Relaxed surfaces of NaUO3 (Pnma)

Miller indices refer to the conventional cell with roughly a = 5.9 Å, b = 8.3 Å, c = 5.8 Å. A slab's termination, or an adsorbate's site, needn't be the most stable one. Unless it was free, the lattice is the bulk crystal's, which may come from another functional.

A (102) slab (16 Na, 48 O and 16 U atoms, net moment 3.6 μB), relaxed in r2SCAN with the first 35 atoms held:
80
Lattice="8.2733 0 0 0 13.1495 0 0 0 26.4398" pbc="T T F"
O 4.568 6.148 11.148
O 7.842 6.148 11.148
O 6.205 0.686 11.226
O 0.431 12.183 11.411
O 3.705 12.183 11.411
Na 6.205 7.875 11.519
U 0 1.128 11.65
U 4.137 1.128 11.65
Na 2.068 7.529 11.78
O 4.568 3.221 11.888
O 7.842 3.221 11.888
O 2.068 1.569 12.073
O 0.431 9.256 12.151
O 3.705 9.256 12.151
O 2.068 4.984 12.336
U 0 5.046 12.944
U 4.137 5.046 12.944
Na 6.205 11.83 12.888
Na 2.068 11.411 13
O 6.205 5.107 13.552
O 4.568 0.835 13.737
O 7.842 0.835 13.737
O 6.205 8.523 13.815
O 0.431 6.87 14
O 3.705 6.87 14
Na 6.205 2.562 14.108
U 0 8.964 14.238
U 4.137 8.964 14.238
Na 2.068 2.216 14.368
O 4.568 11.057 14.477
O 7.842 11.057 14.477
O 0.431 3.943 14.74
O 3.705 3.943 14.74
O 2.068 9.405 14.661
O 2.068 12.82 14.925
Na 6.194 9.713 8.016
O 6.297 5.986 8.637
O 4.623 11.292 8.736
O 7.784 11.278 8.728
O 0.416 4.611 8.859
O 3.8 4.582 8.875
U 0.004 6.405 9.066
U 4.15 6.403 9.07
Na 6.209 12.957 9.074
O 7.796 8.325 9.197
O 4.608 8.359 9.215
Na 2.074 12.822 9.332
O 1.992 6.876 9.436
O 0.386 1.356 9.788
O 3.756 1.355 9.787
Na 2.103 3.224 9.799
O 2.069 10.372 9.811
Na 6.153 3.896 10.173
U 0.017 10.341 10.341
U 4.123 10.339 10.341
O 6.208 10.314 10.967
Na 6.178 6.433 15.446
Na 2.072 6.043 15.512
U 4.145 12.902 15.566
U 8.266 12.903 15.564
O 6.209 12.912 16.079
O 4.567 8.729 16.408
O 7.843 8.746 16.411
O 6.274 3.374 16.465
O 0.486 1.7 16.703
O 3.653 1.663 16.705
Na 6.193 10.58 16.653
U 0.028 3.674 16.806
U 4.104 3.667 16.796
Na 2.063 10.329 16.817
O 4.428 5.825 17.094
O 7.937 5.806 17.052
O 0.445 11.912 17.189
O 3.702 11.887 17.182
O 1.997 4.119 17.271
Na 2.083 0.322 17.889
O 2.08 7.943 18.021
U 4.207 7.634 18.115
U 8.19 7.614 18.087
O 6.185 7.863 18.839
